Relaxed structures from a DFT study of F on O's site in Ta2O5 (C2/c)

They can include metastable forms and reference structures, such as a clean host or a free molecule. Learned potentials proposed many of the starting structures, and made any amorphous part.

A periodic cell (FO49Ta20, charge +1), relaxed in r2SCAN:
70
Lattice="6.4114 -7.3006 0.0282 -7.7548 -2.4335 5.341 -5.068 -7.3006 -5.3974" pbc="T T T"
Ta -0.914 -13.331 -4.138
F -5.405 -6.833 -4.057
Ta -3.674 -10.907 -3.935
Ta -3.487 -6.026 -3.948
O -1.776 -14.947 -3.387
O -1.788 -10.078 -3.375
O 2.062 -11.938 -2.822
O -4.313 -9.436 -2.845
O -7.181 -10.004 -2.584
O -0.777 -7.561 -2.558
O -0.772 -12.439 -2.548
O -3.276 -11.812 -2.022
O 3.125 -9.412 -2.005
O -3.279 -6.955 -2.009
Ta -7.849 -8.505 -1.47
O -6.069 -12.67 -1.367
Ta -1.438 -10.896 -1.445
O 0.341 -10.223 -1.351
O -6.075 -7.778 -1.383
Ta -1.428 -6.091 -1.393
Ta -4.285 -13.356 -1.299
Ta 2.111 -10.944 -1.254
Ta 2.106 -6.087 -1.292
O 0.338 -5.361 -1.342
Ta -4.307 -8.472 -1.248
O -2.456 -14.253 -0.702
O -8.872 -11.834 -0.717
O -2.451 -9.38 -0.696
O 3.953 -6.961 -0.673
O -2.457 -4.535 -0.709
O -4.962 -14.882 -0.173
O -4.962 -10.008 -0.174
O -4.966 -5.143 -0.158
O 1.452 -7.566 -0.137
O 1.441 -2.705 -0.135
O -7.807 -14.361 0.117
O -1.426 -11.88 0.13
O -7.863 -9.466 0.102
O -1.45 -2.171 0.135
O -1.425 -7.04 0.166
O -10.38 -10.081 0.642
O -3.948 -12.525 0.656
O -3.947 -7.652 0.674
O 2.458 -5.213 0.724
O -3.958 -2.792 0.659
Ta -8.517 -10.973 1.218
Ta -8.478 -6.06 1.186
Ta -2.121 -3.675 1.248
O -6.75 -11.689 1.304
O -0.335 -9.258 1.343
Ta -2.114 -8.556 1.274
O -6.736 -6.823 1.311
O -0.344 -4.385 1.346
Ta -4.971 -10.992 1.386
Ta 1.434 -8.546 1.426
Ta -4.963 -6.097 1.417
O -9.542 -7.65 1.93
O -3.138 -10.092 1.986
O -3.128 -5.221 2.001
O -5.655 -9.481 2.496
O 0.781 -7.038 2.543
O -5.645 -4.608 2.531
O -2.111 -7.576 2.829
O -8.527 -5.142 2.781
O -4.626 -2.089 3.346
O -4.62 -6.968 3.367
Ta -2.792 -10.945 3.933
Ta -2.775 -6.071 3.945
O -1.019 -10.235 4.043
Ta -5.646 -3.624 4.09

A periodic cell (FO49Ta20, charge +1), relaxed in r2SCAN:
70
Lattice="6.4114 -7.3006 0.0282 -7.7548 -2.4335 5.341 -5.068 -7.3006 -5.3974" pbc="T T T"
Ta -0.765 -13.407 -4.115
O -5.399 -6.808 -4.067
Ta -3.619 -10.969 -3.973
Ta -3.629 -6.094 -3.97
O -1.792 -14.952 -3.393
O -1.778 -10.076 -3.389
O -4.293 -9.462 -2.869
O 2.121 -11.914 -2.785
O -0.765 -12.432 -2.556
O -7.179 -9.995 -2.591
O -0.764 -7.564 -2.554
O -3.268 -11.819 -2.027
O 3.124 -9.372 -2.013
O -3.271 -6.952 -2.029
Ta -7.831 -8.491 -1.466
O -6.047 -12.632 -1.358
Ta -1.427 -10.929 -1.437
O -6.064 -7.775 -1.384
Ta -1.438 -6.071 -1.443
Ta -4.268 -13.367 -1.289
Ta 2.183 -10.85 -1.282
O 0.363 -10.267 -1.316
Ta -4.288 -8.487 -1.308
O 0.336 -5.358 -1.336
Ta 2.079 -6.138 -1.205
O -2.45 -14.25 -0.703
O -8.859 -11.826 -0.737
O -2.456 -9.381 -0.7
O 3.956 -6.954 -0.674
O -2.508 -4.544 -0.687
O -4.964 -14.849 -0.161
O -4.972 -9.988 -0.196
F -5.008 -5.186 -0.165
O 1.454 -2.713 -0.155
O 1.43 -7.623 -0.145
O -7.852 -14.335 0.099
O -1.438 -11.896 0.132
O -7.847 -9.464 0.097
O -1.443 -7.03 0.131
O -1.472 -2.177 0.108
O -10.359 -10.072 0.628
O -3.943 -12.498 0.667
O -3.967 -7.622 0.655
O 2.457 -5.226 0.686
O -3.984 -2.827 0.666
Ta -8.515 -10.968 1.219
Ta -2.112 -8.531 1.24
Ta -8.537 -6.085 1.221
O -6.738 -11.669 1.313
O -6.73 -6.786 1.301
O -0.331 -4.374 1.331
Ta -2.108 -3.677 1.252
Ta -4.969 -10.938 1.368
O -0.344 -9.246 1.355
Ta 1.434 -8.566 1.465
Ta -4.966 -6.19 1.577
O -3.133 -10.071 1.988
O -9.534 -7.632 1.96
O -3.14 -5.217 1.988
O -5.637 -9.461 2.517
O 0.766 -7.04 2.543
O -5.637 -4.577 2.495
O -2.13 -7.553 2.81
O -8.527 -5.118 2.788
O -4.651 -6.966 3.345
O -4.617 -2.09 3.345
Ta -2.745 -10.905 3.934
Ta -2.724 -6.048 3.949
O -0.986 -10.209 4.043
Ta -5.622 -3.636 4.098

A periodic cell (FO49Ta20, charge +1), relaxed in r2SCAN:
70
Lattice="6.4114 -7.3006 0.0282 -7.7548 -2.4335 5.341 -5.068 -7.3006 -5.3974" pbc="T T T"
Ta -0.751 -13.398 -4.108
O -5.386 -6.799 -4.052
Ta -3.627 -6.043 -4.06
Ta -3.618 -10.953 -3.981
O -1.778 -14.939 -3.386
O -1.782 -10.066 -3.375
O 2.136 -11.929 -2.809
O -4.282 -9.456 -2.841
O -7.173 -9.994 -2.578
O -0.757 -12.424 -2.545
O -0.825 -7.533 -2.547
O -3.27 -11.806 -2.026
O 3.13 -9.402 -1.992
F -3.339 -6.973 -1.988
Ta -7.856 -8.495 -1.467
O -6.069 -12.64 -1.383
Ta -1.42 -10.925 -1.436
O -6.078 -7.791 -1.353
Ta -1.319 -5.998 -1.418
Ta -4.286 -13.325 -1.324
O 0.351 -10.224 -1.333
O 0.399 -5.307 -1.299
Ta 2.114 -10.965 -1.231
Ta -4.386 -8.668 -1.175
Ta 2.185 -6.081 -1.243
O -2.48 -14.257 -0.697
O -8.866 -11.812 -0.719
O -2.472 -9.389 -0.699
O 3.973 -6.953 -0.674
O -2.444 -4.531 -0.705
O -5.015 -14.863 -0.238
O -5.04 -10.11 -0.176
O 1.454 -7.569 -0.151
O -4.969 -5.155 -0.168
O 1.449 -2.687 -0.146
O -7.845 -14.33 0.099
O -1.459 -11.9 0.132
O -7.858 -9.462 0.107
O -1.453 -7.03 0.101
O -1.441 -2.168 0.123
O -10.374 -10.055 0.64
O -3.969 -7.666 0.644
O -3.976 -12.538 0.672
O 2.478 -5.201 0.698
O -3.947 -2.784 0.659
Ta -8.541 -10.952 1.225
Ta -2.106 -8.532 1.244
Ta -8.524 -6.107 1.206
O -0.33 -9.234 1.329
O -6.751 -6.814 1.315
O -0.326 -4.363 1.34
Ta -2.107 -3.668 1.258
O -6.766 -11.678 1.357
Ta 1.445 -8.533 1.422
Ta -4.973 -6.111 1.412
Ta -4.985 -11.037 1.485
O -3.137 -10.08 1.976
O -9.556 -7.664 1.978
O -3.13 -5.209 1.98
O -5.637 -9.464 2.516
O 0.779 -7.018 2.528
O -5.641 -4.602 2.511
O -2.11 -7.551 2.8
O -8.528 -5.142 2.78
O -4.608 -6.954 3.34
O -4.62 -2.082 3.341
Ta -2.75 -10.939 3.926
Ta -2.771 -6.054 3.934
O -0.994 -10.215 4.018
Ta -5.629 -3.63 4.074

A periodic cell (FO119Ta48, charge +1), relaxed in r2SCAN:
168
Lattice="-12.8228 0 -0.0563 -3.7247 7.3006 -10.7666 -3.7247 -7.3006 -10.7666" pbc="T T T"
O -17.822 -0.341 -20.892
O -7.79 0.49 -20.191
O -10.586 -0.347 -19.549
O -13.097 0.27 -19.014
O -15.983 -0.269 -18.738
O -12.079 -2.088 -18.184
O -18.494 0.342 -18.205
Ta -10.239 -1.197 -17.6
Ta -16.65 1.221 -17.63
O -8.463 -0.487 -17.505
O -14.88 1.941 -17.528
Ta -6.69 -1.204 -17.423
Ta -13.103 1.226 -17.44
O -17.67 -2.081 -16.881
O -11.259 0.346 -16.861
O -17.721 2.758 -16.879
O -7.354 -2.696 -16.293
O -13.769 -0.273 -16.327
F -7.398 2.115 -16.293
O -16.658 0.271 -16.052
O -10.241 -2.164 -16.031
O -10.23 2.698 -16.028
O -12.75 -2.78 -15.499
O -6.355 -0.322 -15.468
O -12.747 2.088 -15.491
Ta -10.908 -3.671 -14.918
Ta -17.315 -1.241 -14.944
Ta -10.93 1.21 -14.916
O -15.546 2.932 -14.858
Ta -17.323 3.629 -14.942
O -9.132 -4.374 -14.822
O -15.547 -1.939 -14.841
Ta -13.765 -1.241 -14.759
O -9.122 0.501 -14.826
Ta -13.77 3.647 -14.762
Ta -7.354 -3.676 -14.731
Ta -7.361 1.1 -14.547
O -11.925 -0.346 -14.178
O -11.926 4.526 -14.181
O -5.519 -2.774 -14.147
O -5.529 2.081 -14.146
O -14.428 0.278 -13.652
O -14.438 -4.6 -13.64
O -8.026 -2.172 -13.603
O -8.028 2.72 -13.642
O -14.438 5.14 -13.646
O -17.325 -5.138 -13.376
O -17.341 -0.258 -13.376
O -17.327 4.599 -13.382
O -10.913 -2.703 -13.347
O -10.912 2.167 -13.345
O -7.011 -4.523 -12.782
O -13.424 -2.085 -12.809
O -7.038 0.339 -12.782
O -13.41 2.792 -12.818
O -7.009 5.213 -12.789
Ta -11.582 -6.062 -12.228
Ta -5.167 -3.64 -12.2
O -16.218 -2.925 -12.166
Ta -11.584 -1.207 -12.23
Ta -5.117 1.255 -12.187
O -16.192 1.968 -12.162
Ta -11.576 3.684 -12.231
Ta -5.17 6.109 -12.204
O -9.804 -5.359 -12.134
Ta -14.442 -3.634 -12.073
O -9.805 -0.501 -12.131
Ta -14.41 1.248 -12.087
O -9.797 4.381 -12.143
Ta -14.441 6.108 -12.074
Ta -8.03 -6.067 -12.046
Ta -8.058 -1.268 -11.999
Ta -8.025 3.678 -12.047
O -12.601 -4.518 -11.485
O -6.191 -2.094 -11.458
O -12.596 0.352 -11.496
O -6.182 2.775 -11.476
O -12.596 5.22 -11.491
O -15.117 -0.259 -10.992
O -15.104 4.602 -10.96
O -15.113 -5.125 -10.943
O -8.72 -2.739 -10.922
O -8.687 2.16 -10.946
O -8.696 7.03 -10.932
O -11.587 -7.027 -10.657
O -11.583 -2.166 -10.658
O -11.579 2.71 -10.666
O -5.175 -4.6 -10.63
O -5.169 0.267 -10.637
O -5.173 5.134 -10.641
O -7.685 -5.219 -10.093
O -14.096 -2.767 -10.126
O -7.683 -0.355 -10.1
O -14.087 2.089 -10.132
O -7.683 4.517 -10.111
Ta -5.841 -6.107 -9.516
Ta -12.259 -3.667 -9.545
Ta -5.84 -1.241 -9.513
O -10.472 0.498 -9.457
Ta -12.246 1.21 -9.546
Ta -5.837 3.636 -9.517
O -10.478 5.362 -9.454
Ta -12.252 6.066 -9.548
Ta -15.114 -6.105 -9.383
O -10.483 -4.38 -9.435
O -4.058 -1.934 -9.425
Ta -15.11 -1.206 -9.426
Ta -8.696 1.205 -9.367
O -4.064 2.925 -9.433
Ta -15.109 3.63 -9.394
Ta -8.698 6.065 -9.363
Ta -8.706 -3.697 -9.328
O -13.276 -5.207 -8.797
O -6.854 -2.785 -8.775
O -13.266 -0.341 -8.811
O -6.855 2.087 -8.787
O -13.272 4.526 -8.807
O -9.365 2.703 -8.253
O -2.959 -4.61 -8.18
O -9.363 -2.169 -8.244
O -2.95 0.277 -8.23
O -2.964 5.133 -8.221
O -12.266 -2.692 -7.977
O -12.253 2.17 -7.976
O -5.843 4.601 -7.951
O -5.842 -5.14 -7.945
O -5.839 -0.269 -7.949
O -14.772 -2.063 -7.464
O -8.35 -4.526 -7.404
O -8.345 0.348 -7.422
O -14.764 2.782 -7.444
Ta -12.885 -1.169 -6.868
Ta -12.925 3.674 -6.859
Ta -6.496 -3.635 -6.829
O -11.126 -0.477 -6.762
Ta -6.509 1.24 -6.834
O -11.147 4.375 -6.768
Ta -2.891 -3.548 -6.678
O -4.711 -2.963 -6.708
Ta -9.346 -1.195 -6.678
Ta -2.956 1.238 -6.654
O -4.731 1.941 -6.743
Ta -9.371 3.668 -6.681
O -7.52 -2.088 -6.097
O -13.933 0.349 -6.132
O -7.528 2.781 -6.098
O -10.037 -2.698 -5.568
O -10.037 2.166 -5.562
O -3.617 -0.279 -5.542
O -12.953 -2.174 -5.318
O -6.512 0.272 -5.267
O -12.93 2.705 -5.293
O -2.641 -2.818 -4.709
O -9.021 -0.344 -4.732
O -2.616 2.084 -4.705
Ta -13.593 1.198 -4.179
O -5.408 -1.936 -4.055
Ta -7.183 -1.226 -4.145
O -11.818 0.492 -4.089
Ta -3.635 -1.231 -3.965
Ta -10.041 1.201 -3.993
O -1.789 -0.352 -3.392
O -8.202 2.089 -3.409
O -4.301 0.269 -2.853
O -7.186 -0.265 -2.575
O -9.697 0.348 -2.044
O -12.491 -0.489 -1.403
O -2.462 0.347 -0.7

A periodic cell (FO49Ta20, charge +1), relaxed in HSE06:
70
Lattice="6.4114 -7.3006 0.0282 -7.7548 -2.4335 5.341 -5.068 -7.3006 -5.3974" pbc="T T T"
Ta -0.769 -13.401 -4.122
O -5.399 -6.774 -4.067
Ta -3.619 -10.963 -3.966
Ta -3.626 -6.089 -3.969
O -1.79 -14.945 -3.387
O -1.777 -10.068 -3.383
O 2.133 -11.921 -2.77
O -4.28 -9.468 -2.848
O -0.779 -12.426 -2.575
O -7.193 -9.991 -2.611
O -0.779 -7.556 -2.571
O -3.269 -11.828 -2.033
O 3.123 -9.379 -2.018
O -3.274 -6.958 -2.035
Ta -7.832 -8.499 -1.47
O -6.046 -12.668 -1.359
Ta -1.428 -10.935 -1.443
O -6.065 -7.809 -1.383
Ta -1.443 -6.076 -1.449
Ta -4.261 -13.372 -1.285
Ta 2.184 -10.852 -1.286
O 0.364 -10.297 -1.316
Ta -4.285 -8.493 -1.303
O 0.334 -5.394 -1.334
Ta 2.082 -6.143 -1.2
O -2.448 -14.258 -0.697
O -8.857 -11.832 -0.73
O -2.453 -9.387 -0.694
O 3.956 -6.963 -0.669
O -2.511 -4.546 -0.685
O -4.957 -9.982 -0.175
O -4.948 -14.844 -0.144
O 1.445 -7.616 -0.126
F -4.994 -5.179 -0.144
O 1.469 -2.706 -0.135
O -7.866 -14.34 0.081
O -1.45 -11.902 0.111
O -7.861 -9.47 0.078
O -1.458 -7.034 0.111
O -1.487 -2.184 0.087
O -10.359 -10.066 0.623
O -3.943 -12.491 0.662
O -3.968 -7.614 0.653
O 2.454 -5.219 0.68
O -3.983 -2.819 0.656
Ta -8.519 -10.961 1.215
Ta -2.112 -8.524 1.235
Ta -8.54 -6.078 1.216
Ta -2.111 -3.672 1.246
O -6.739 -11.634 1.31
O -6.731 -6.757 1.305
O -0.333 -4.341 1.331
Ta -4.966 -10.931 1.374
O -0.342 -9.213 1.356
Ta 1.438 -8.56 1.47
Ta -4.968 -6.195 1.59
O -3.13 -10.061 1.992
O -9.534 -7.622 1.965
O -3.143 -5.211 1.994
O -5.624 -9.468 2.538
O -5.623 -4.588 2.515
O 0.782 -7.047 2.562
O -2.142 -7.545 2.79
O -8.539 -5.111 2.769
O -4.652 -6.971 3.338
O -4.618 -2.1 3.338
Ta -2.746 -10.909 3.928
Ta -2.724 -6.056 3.947
O -0.985 -10.244 4.043
Ta -5.618 -3.643 4.105

A periodic cell (FO49Ta20, net moment 1 μB), relaxed in HSE06:
70
Lattice="6.4114 -7.3006 0.0282 -7.7548 -2.4335 5.341 -5.068 -7.3006 -5.3974" pbc="T T T"
Ta -0.764 -13.392 -4.141
O -5.401 -6.78 -4.058
Ta -3.615 -10.962 -3.968
Ta -3.624 -6.087 -3.964
O -1.784 -14.94 -3.383
O -1.776 -10.063 -3.386
O 2.123 -11.915 -2.776
O -4.278 -9.469 -2.843
O -0.784 -12.424 -2.582
O -7.184 -9.977 -2.605
O -0.774 -7.556 -2.572
O -3.275 -11.826 -2.033
O 3.114 -9.388 -2.014
O -3.278 -6.959 -2.028
Ta -7.832 -8.493 -1.471
Ta -1.44 -6.066 -1.458
O -6.049 -12.676 -1.362
Ta -1.431 -10.94 -1.443
O -6.062 -7.806 -1.375
Ta -4.274 -13.366 -1.276
Ta 2.17 -10.867 -1.274
O 0.359 -10.286 -1.322
Ta -4.284 -8.495 -1.297
O 0.328 -5.378 -1.332
Ta 2.089 -6.103 -1.236
O -2.453 -14.258 -0.698
O -8.855 -11.824 -0.727
O -2.45 -9.386 -0.701
O 3.961 -6.963 -0.669
O -2.509 -4.547 -0.686
O -4.958 -9.982 -0.173
F -5.017 -5.177 -0.183
O -4.95 -14.856 -0.147
O 1.463 -7.589 -0.117
O 1.469 -2.697 -0.127
O -7.845 -14.332 0.09
O -1.462 -11.892 0.107
O -7.863 -9.464 0.08
O -1.45 -7.038 0.102
O -1.484 -2.184 0.081
O -10.359 -10.066 0.631
O -3.97 -12.494 0.656
O -3.942 -7.632 0.65
O 2.454 -5.212 0.691
O -3.982 -2.814 0.659
Ta -8.524 -10.958 1.212
Ta -2.097 -8.527 1.233
Ta -8.511 -6.102 1.211
O -6.744 -11.632 1.303
O -0.329 -9.215 1.346
O -6.768 -6.76 1.318
O -0.328 -4.337 1.328
Ta -2.109 -3.666 1.251
Ta -4.964 -10.946 1.374
Ta 1.448 -8.539 1.458
Ta -4.945 -6.204 1.593
O -3.132 -10.057 1.986
O -9.557 -7.64 1.971
O -3.097 -5.195 1.99
O -5.628 -9.479 2.534
O -5.615 -4.6 2.538
O 0.783 -7.047 2.568
O -2.12 -7.546 2.783
O -8.544 -5.097 2.762
O -4.614 -2.098 3.342
O -4.59 -6.994 3.422
Ta -2.747 -10.919 3.916
Ta -2.755 -6.057 3.929
O -0.985 -10.238 4.04
Ta -5.62 -3.636 4.098

A periodic cell (FO49Ta20, charge +1), relaxed in DD-RSH-CAM:
70
Lattice="6.4114 -7.3006 0.0282 -7.7548 -2.4335 5.341 -5.068 -7.3006 -5.3974" pbc="T T T"
Ta -0.775 -13.395 -4.131
O -5.399 -6.74 -4.068
Ta -3.613 -10.958 -3.958
Ta -3.62 -6.083 -3.961
O -1.788 -14.936 -3.38
O -1.775 -10.059 -3.376
O 2.147 -11.929 -2.753
O -4.265 -9.478 -2.828
O -0.794 -12.417 -2.595
O -7.209 -9.982 -2.63
O -0.794 -7.546 -2.59
O -3.269 -11.836 -2.039
O 3.118 -9.391 -2.024
O -3.277 -6.967 -2.042
Ta -1.432 -10.941 -1.45
Ta -7.838 -8.505 -1.478
Ta -1.451 -6.081 -1.457
O -6.045 -12.701 -1.359
O -6.065 -7.843 -1.384
Ta -4.254 -13.377 -1.276
Ta 2.188 -10.857 -1.281
O 0.366 -10.33 -1.316
Ta -4.28 -8.498 -1.293
O 0.332 -5.43 -1.333
Ta 2.088 -6.147 -1.193
O -2.446 -14.266 -0.69
O -8.855 -11.84 -0.724
O -2.451 -9.396 -0.687
O 3.958 -6.973 -0.662
O -2.513 -4.553 -0.678
O -4.942 -9.973 -0.154
O -4.932 -14.835 -0.125
O 1.46 -7.607 -0.107
F -4.975 -5.166 -0.123
O 1.484 -2.697 -0.115
O -7.881 -14.349 0.061
O -1.464 -11.91 0.092
O -7.876 -9.479 0.059
O -1.474 -7.042 0.092
O -1.502 -2.193 0.068
O -10.361 -10.058 0.617
O -3.97 -7.604 0.648
O -3.985 -2.811 0.648
O -3.943 -12.482 0.656
O 2.452 -5.21 0.673
Ta -8.525 -10.955 1.208
Ta -2.117 -8.519 1.227
Ta -8.544 -6.072 1.208
Ta -2.116 -3.666 1.237
O -6.739 -11.6 1.309
O -6.729 -6.724 1.306
O -0.333 -4.307 1.331
Ta -4.959 -10.927 1.384
O -0.342 -9.18 1.356
Ta 1.443 -8.554 1.478
Ta -4.965 -6.19 1.593
O -3.127 -10.052 2
O -9.533 -7.613 1.972
O -3.144 -5.203 2
O -5.608 -4.598 2.535
O -5.609 -9.477 2.557
O 0.798 -7.056 2.582
O -2.157 -7.535 2.772
O -8.554 -5.102 2.75
O -4.655 -6.977 3.326
O -4.621 -2.11 3.331
Ta -2.754 -10.915 3.92
Ta -2.729 -6.061 3.94
O -0.986 -10.279 4.043
Ta -5.613 -3.648 4.115

A periodic cell (FO49Ta20, net moment 1 μB), relaxed in DD-RSH-CAM:
70
Lattice="6.4114 -7.3006 0.0282 -7.7548 -2.4335 5.341 -5.068 -7.3006 -5.3974" pbc="T T T"
Ta -0.766 -13.387 -4.147
O -5.399 -6.747 -4.057
Ta -3.611 -10.959 -3.958
Ta -3.618 -6.081 -3.957
O -1.783 -14.93 -3.375
O -1.775 -10.054 -3.379
O 2.139 -11.921 -2.763
O -4.262 -9.479 -2.82
O -0.798 -12.414 -2.6
O -7.199 -9.964 -2.627
O -0.79 -7.545 -2.591
O -3.276 -11.834 -2.039
O 3.108 -9.398 -2.021
O -3.279 -6.97 -2.038
Ta -1.433 -10.945 -1.451
Ta -7.837 -8.495 -1.48
Ta -1.449 -6.074 -1.462
O -6.055 -12.716 -1.361
O -6.062 -7.84 -1.375
Ta -4.274 -13.368 -1.268
Ta 2.173 -10.873 -1.271
O 0.36 -10.313 -1.326
Ta -4.278 -8.498 -1.284
O 0.327 -5.416 -1.333
Ta 2.095 -6.11 -1.227
O -2.453 -14.263 -0.69
O -8.856 -11.831 -0.717
O -2.447 -9.397 -0.695
O 3.963 -6.973 -0.658
O -2.509 -4.553 -0.68
O -4.944 -9.974 -0.153
F -5.004 -5.159 -0.185
O -4.934 -14.848 -0.128
O 1.479 -7.58 -0.097
O 1.484 -2.687 -0.105
O -7.86 -14.341 0.074
O -1.477 -11.9 0.088
O -7.879 -9.472 0.06
O -1.464 -7.047 0.084
O -1.497 -2.193 0.061
O -3.973 -12.482 0.646
O -10.358 -10.058 0.626
O -3.936 -7.626 0.64
O 2.452 -5.205 0.686
O -3.982 -2.806 0.651
Ta -8.525 -10.953 1.206
Ta -2.106 -8.521 1.223
Ta -8.512 -6.098 1.204
Ta -2.113 -3.662 1.243
O -6.744 -11.599 1.302
O -0.329 -9.182 1.345
O -6.781 -6.726 1.322
O -0.327 -4.303 1.328
Ta -4.959 -10.942 1.381
Ta 1.453 -8.535 1.466
Ta -4.927 -6.193 1.582
O -3.13 -10.051 1.993
O -9.554 -7.633 1.981
O -3.083 -5.179 2.005
O -5.612 -9.488 2.554
O 0.799 -7.056 2.589
O -5.601 -4.612 2.562
O -8.563 -5.089 2.744
O -2.138 -7.539 2.763
O -4.615 -2.105 3.334
O -4.596 -7.01 3.422
Ta -2.752 -10.925 3.91
Ta -2.767 -6.066 3.921
O -0.988 -10.271 4.041
Ta -5.616 -3.64 4.105
